Relaxed surfaces of Ca2As2O7 (C2/m)

Miller indices refer to the conventional cell with roughly a = 7.0 Å, b = 9.3 Å, c = 4.9 Å, beta = 101.3°. A slab's termination, or an adsorbate's site, needn't be the most stable one. Unless it was free, the lattice is the bulk crystal's, which may come from another functional.

A (110) slab (4 As, 4 Ca and 14 O atoms), relaxed in r2SCAN with the first 10 atoms held:
22
Lattice="4.9098 0 0 0.7041 5.805 0 0 0 24.8386" pbc="T T F"
O 1.472 3.721 10.11
As 2.395 4.872 10.897
Ca 4.91 2.295 11.345
O 0.768 0.152 11.771
O 3.67 4.232 11.758
O 3.437 1.525 13.067
O 1.239 3.25 13.08
Ca 4.91 5.187 13.493
As 2.515 2.61 13.942
O 3.437 3.761 14.728
O 2.39 1.617 7.393
O 4.657 5.091 7.716
Ca 0.882 3.176 8.009
As 3.341 0.676 8.38
O 4.475 1.699 9.111
O 2.298 0.222 9.726
O 1.907 1.455 15.112
O 5.344 5.783 15.728
As 0.865 1.001 16.458
Ca 4.028 4.307 16.83
O 5.162 2.392 17.122
O 1.815 0.06 17.446

A (11-1) slab (6 As, 6 Ca and 21 O atoms), relaxed in r2SCAN:
33
Lattice="5.8476 0 0 -2.1716 6.8316 0 0 0 25.8123" pbc="T T F"
O -0.445 5.132 7.483
O 5.222 0.097 7.817
As -1.231 6.46 8.128
O 1.874 1.04 8.215
Ca 0.811 3.3 8.395
O 2.911 3.497 9.288
Ca 3.748 1.101 9.531
O -1.347 5.843 9.835
O -0.143 2.268 10.255
As 3.178 4.791 10.339
O 1.789 5.741 10.357
O 2.069 1.074 11.444
As 0.765 2.091 11.674
O 3.905 4.357 11.765
Ca 0.094 5.631 12.001
O 1.201 3.575 12.276
O -0.296 1.417 12.906
O 1.884 6.092 13.536
Ca 2.991 4.036 13.811
O -0.82 5.309 14.047
As 4.492 0.744 14.138
O 3.187 1.761 14.368
O 1.295 3.926 15.456
As -0.093 4.875 15.473
O 5.4 0.567 15.557
O 4.432 3.823 15.977
Ca 1.508 1.734 16.281
O 0.174 6.169 16.524
Ca 2.274 6.367 17.418
O 3.382 1.795 17.597
As 4.316 3.206 17.685
O 0.034 2.738 17.996
O 3.53 4.534 18.329

A (021) slab (8 As, 8 Ca and 28 O atoms), relaxed in r2SCAN with the first 20 atoms held:
44
Lattice="7.0643 0 0 2.5535 6.6982 0 0 0 27.906" pbc="T T F"
O 7.624 4.233 11.565
Ca 7.064 1.989 11.9
As 4.728 4.656 11.975
O 5.63 0.196 12.204
O 3.043 4.97 12.279
O 4.966 3.046 12.354
As 8.422 5.284 12.583
Ca 3.532 1.253 12.659
O 5.526 5.708 12.994
O 1.434 1.742 13.701
O 8.184 4.957 14.205
O 4.092 0.99 14.912
Ca 6.086 5.445 15.247
As 1.196 1.414 15.323
O 6.575 1.728 15.627
O 4.652 3.652 15.552
O 3.987 6.502 15.702
As 4.89 2.042 15.931
Ca 2.554 4.709 16.006
O 1.993 2.466 16.341
O 5.238 2.156 7.294
O 1.95 0.623 8.3
As 5.542 1.366 8.684
Ca 3.415 5.42 8.736
O 8.413 6.372 8.715
O 2.247 3.395 8.961
As 2.447 1.765 9.395
Ca 7.166 4.413 9.358
O 6.682 2.182 9.63
O 4.141 1.462 9.766
O 4.986 4.95 10.333
O 1.957 1.462 10.974
O 7.66 5.236 16.932
O 4.632 1.748 17.573
O 5.477 5.236 18.14
O 2.936 4.517 18.276
Ca 2.451 2.285 18.548
As 7.171 4.933 18.511
O 7.371 3.303 18.945
O 1.205 0.326 19.191
Ca 6.203 1.279 19.171
As 4.076 5.332 19.222
O 7.668 6.075 19.606
O 4.38 4.542 20.612

A (001) slab (12 As, 12 Ca and 42 O atoms), relaxed in r2SCAN with the first 26 atoms held:
66
Lattice="7.0643 0 0 0 9.3205 0 0 0 29.4538" pbc="T T F"
Ca 2.554 1.802 12.321
Ca 6.086 2.859 12.321
Ca 6.086 6.462 12.321
Ca 2.554 7.519 12.321
O 0.455 1.393 13.397
O 3.987 3.268 13.397
O 3.987 6.053 13.397
O 0.455 7.928 13.397
O 3.114 0 13.7
O 6.646 4.66 13.7
As 0.217 0 14.29
As 3.75 4.66 14.29
O 5.596 0 14.727
O 2.064 4.66 14.727
As 3.911 0 15.164
As 0.379 4.66 15.164
O 1.015 0 15.754
O 4.547 4.66 15.754
O 3.673 1.393 16.057
O 0.141 3.268 16.057
O 0.141 6.053 16.057
O 3.673 7.928 16.057
Ca 1.575 1.802 17.133
Ca 5.107 2.859 17.133
Ca 5.107 6.462 17.133
Ca 1.575 7.519 17.133
O 1.755 1.399 8.439
O 1.755 7.922 8.439
O 4.862 3.249 8.695
O 4.862 6.072 8.695
Ca 6.917 2.334 8.84
O 0.718 4.66 8.789
Ca 6.917 6.986 8.84
O 4.013 0 8.942
As 2.258 0 9.159
As 4.673 4.66 9.53
O 6.492 0 9.636
As 1.402 4.66 10.309
As 4.986 0 10.376
O 3.122 4.66 10.415
O 2.157 0 10.859
O 5.641 4.66 10.922
O 1.008 3.197 11.075
O 1.008 6.124 11.075
O 4.73 1.394 11.273
O 4.73 7.926 11.273
O 2.931 3.266 18.181
O 2.931 6.055 18.181
O 6.652 1.463 18.379
O 6.652 7.857 18.379
O 2.019 0 18.532
O 5.504 4.66 18.595
O 4.539 0 19.039
As 6.258 0 19.145
As 2.674 4.66 19.078
O 1.169 4.66 19.818
As 2.988 0 19.924
As 5.403 4.66 20.295
O 3.648 4.66 20.512
Ca 0.744 2.326 20.614
Ca 0.744 6.994 20.614
O 6.943 0 20.664
O 2.798 1.411 20.759
O 2.798 7.909 20.759
O 5.905 3.261 21.015
O 5.905 6.059 21.015

A (111) slab (8 As, 8 Ca and 28 O atoms), relaxed in r2SCAN:
44
Lattice="5.8476 0 0 0.9893 8.0147 0 0 0 27.9002" pbc="T T F"
O 4.384 1.047 7.752
O 3.261 4.91 8.053
Ca 4.966 3.477 8.403
O 1.978 7.306 8.526
As 5.489 0.414 8.85
O 6.454 4.962 8.926
As 2.139 5.546 9.087
O 0.581 1.77 9.211
Ca 2.631 0.989 9.54
O 5.526 7.712 10.019
O 3.876 2.759 10.3
O 2.699 5.626 10.672
O 2.003 0.364 11.657
Ca 4.658 6.521 11.705
As 4.506 2.969 11.84
O 5.538 4.281 11.915
O 5.325 1.486 12.188
As 0.718 0.365 12.722
Ca 1.75 4.85 12.811
O 6.67 6.964 12.772
O 3.283 3.09 12.968
O 3.512 6.133 13.657
O 1.153 0.891 14.243
O 1.382 3.934 14.932
O 3.843 0.06 15.128
Ca 2.915 2.174 15.089
As 3.947 6.659 15.178
O 5.188 5.538 15.712
O 4.974 2.743 15.985
As 6.007 4.055 16.06
Ca 5.855 0.503 16.195
O 2.662 6.66 16.243
O 1.966 1.398 17.228
O 0.79 4.265 17.601
O 5.976 7.326 17.882
Ca 2.034 6.035 18.36
O 4.084 5.254 18.689
As 2.526 1.478 18.813
O 4.058 2.062 18.974
As 5.024 6.61 19.05
O 3.677 7.733 19.374
Ca 5.547 3.547 19.497
O 1.404 2.114 19.848
O 6.129 5.977 20.148

A (22-1) slab (8 As, 8 Ca and 28 O atoms), relaxed in r2SCAN with the first 16 atoms held:
44
Lattice="5.8476 0 0 -2.7627 10.4479 0 0 0 25.673" pbc="T T F"
Ca 2.387 8.927 11.246
O -1.426 10.018 11.428
O -0.887 6.191 11.54
O -0.348 2.364 11.652
Ca 1.687 3.455 11.834
O 2.785 1.587 12.711
O 2.689 7.146 12.695
As -0.46 10.439 12.725
As 3.943 6.07 12.948
O 3.461 4.474 12.962
O 0.794 9.363 12.978
Ca 4.559 2.607 13.839
O 0.746 3.698 14.021
O -1.478 10.318 14.133
O -0.939 6.491 14.245
Ca 1.096 7.582 14.427
O 1.879 6.618 7.706
O 0.605 9.216 7.699
As 1.672 8.136 8.33
Ca 2.91 4.773 8.621
O -1.015 5.811 8.847
O 0.291 1.626 9.143
O 3.068 8.74 9.051
Ca -0.873 10.374 9.186
O 3.604 2.923 9.7
O 0.704 7.724 9.962
As 0.02 6.134 10.067
As 4.825 1.82 10.184
O 1.301 5.08 10.266
O 3.996 0.334 10.363
O 2.25 5.728 15.31
O 4.944 0.982 15.407
As 1.421 4.241 15.489
As -2.384 10.376 15.606
O 2.779 8.785 15.711
O 2.642 3.138 15.973
O 0.107 4.435 16.53
Ca -1.492 6.136 16.487
O 0.415 7.77 16.622
O 1.413 0.251 16.826
Ca 3.335 1.289 17.052
As 1.811 8.373 17.343
O 2.878 7.293 17.974
O 1.604 9.891 17.967

A (010) slab (6 As, 6 Ca and 21 O atoms), relaxed in r2SCAN:
33
Lattice="4.9098 0 0 1.4081 6.9226 0 0 0 27.9436" pbc="T T F"
Ca 0 0 7.729
O 1.612 1.581 7.795
O 4.706 5.342 7.795
O 3.159 3.461 8.915
As 2.415 1.913 9.21
As 3.903 5.01 9.21
O 3.739 0.896 9.4
O 2.579 6.027 9.4
O 1.485 1.938 10.604
O 4.833 4.985 10.604
Ca 0 0 11.145
Ca 0.704 3.461 12.143
O 4.142 1.626 12.582
O 2.176 5.296 12.582
O 2.455 0 13.972
As 3.217 1.571 13.972
O 1.937 2.636 13.972
O 4.381 4.287 13.972
As 3.1 5.352 13.972
O 4.142 1.626 15.362
O 2.176 5.296 15.362
Ca 0.704 3.461 15.801
Ca 0 0 16.799
O 1.485 1.938 17.339
O 4.833 4.985 17.339
O 3.739 0.896 18.543
O 2.579 6.027 18.543
As 2.415 1.913 18.733
As 3.903 5.01 18.733
O 3.159 3.461 19.029
O 1.612 1.581 20.149
O 4.706 5.342 20.149
Ca 0 0 20.215

A (20-1) slab (16 As, 16 Ca and 56 O atoms), relaxed in r2SCAN with the first 34 atoms held:
88
Lattice="7.1684 0 0 -2.2183 14.1642 0 0 0 27.4999" pbc="T T F"
O 4.785 2.039 12.038
O 3.676 9.121 12.038
As 3.519 3.122 12.056
As 2.41 10.205 12.056
Ca -0.087 2.445 12.19
Ca 3.63 6.79 12.19
Ca -1.196 9.528 12.19
Ca 2.521 13.872 12.19
O 7.035 0.114 12.342
As 0.024 6.113 12.324
O 5.926 7.196 12.342
As -1.085 13.195 12.324
O -0.367 4.614 12.952
O 1.444 6.731 12.952
O -1.476 11.696 12.952
O 0.335 13.813 12.952
O 3.212 3.385 13.75
O 2.103 10.467 13.75
O 4.98 0.04 14.548
O 6.79 2.156 14.548
O 3.87 7.122 14.548
O 5.681 9.238 14.548
As 6.399 0.658 15.176
O -0.612 6.656 15.158
As 5.29 7.74 15.176
O -1.721 13.739 15.158
Ca -0.658 4.325 15.31
Ca 1.684 7.063 15.31
Ca -1.767 11.407 15.31
Ca 0.575 14.145 15.31
As 2.905 3.648 15.444
As 1.795 10.73 15.444
O 1.638 4.732 15.462
O 0.529 11.814 15.462
O 5.64 0.68 7.659
O 6.213 5.334 8.441
O 1.912 0.171 8.517
O 5.119 12.096 8.504
O 1.8 4.712 8.628
O 0.911 7.379 8.583
O 0.706 11.762 8.576
Ca 2.951 12.695 8.556
O 4.069 2.636 9.011
As 0.548 5.801 8.951
O 2.992 9.777 9.002
As -0.61 12.778 8.959
As 5.326 1.469 9.094
Ca 1.712 2.297 9.069
Ca 4.144 4.874 9.098
Ca 0.656 9.518 9.077
As 4.075 8.805 9.738
O 6.692 2.215 9.801
O 3.802 7.189 9.877
O 5.637 9.293 9.885
O 4.8 0.147 10.042
O 0.533 5.669 10.728
O -0.564 12.661 10.733
O 2.084 2.568 11.41
O 3.904 4.638 11.431
O 1.035 9.502 11.402
O 2.828 11.647 11.387
O 2.486 2.205 16.113
O 4.279 4.35 16.098
O 1.41 9.215 16.068
O 3.231 11.285 16.089
O 5.878 1.192 16.767
O 4.781 8.184 16.772
O 0.514 13.706 17.458
O -0.323 4.559 17.614
O 1.513 6.663 17.623
O -1.378 11.638 17.698
As 1.24 5.048 17.762
Ca 4.658 4.335 18.423
Ca 1.171 8.979 18.402
Ca 3.602 11.555 18.431
As -0.012 12.384 18.406
As 5.924 1.074 18.541
O 2.322 4.075 18.498
As 4.767 8.051 18.549
O 1.246 11.217 18.489
Ca 2.363 1.157 18.944
O 4.609 2.091 18.924
O 4.403 6.473 18.917
O 3.515 9.141 18.872
O 0.196 1.757 18.996
O 3.402 13.682 18.983
O -0.899 8.518 19.059
O -0.325 13.172 19.841
